Relaxed crystal structures

Ag2SiSe3 (Cc), relaxed in r2SCAN:
{"group": "Cc", "cell": {"a": 6.701, "b": 12.885, "c": 6.641, "beta": 91.99}, "sites": [["Ag", "4a", -0.128, 0.1334, -0.1627], ["Ag", "4a", 0, 0.2627, 0.5], ["Si", "4a", -0.0067, 0.4264, -0.0321], ["Se", "4a", 0.3266, 0.4329, -0.0309], ["Se", "4a", 0.3803, 0.2231, 0.6026], ["Se", "4a", 0.3406, 0.062, 0.1461]]}

Ag2SiS3 (Cc), relaxed in r2SCAN:
{"group": "Cc", "cell": {"a": 6.602, "b": 12.347, "c": 6.426, "beta": 103.91}, "sites": [["Ag", "4a", 0, 0.1, 0], ["Ag", "4a", -0.0318, 0.262, 0.4857], ["Si", "4a", 0.022, 0.4208, 0.0155], ["S", "4a", 0.3455, 0.4194, 0.09], ["S", "4a", 0.371, 0.2179, 0.5844], ["S", "4a", 0.3962, 0.06, 0.1621]]}
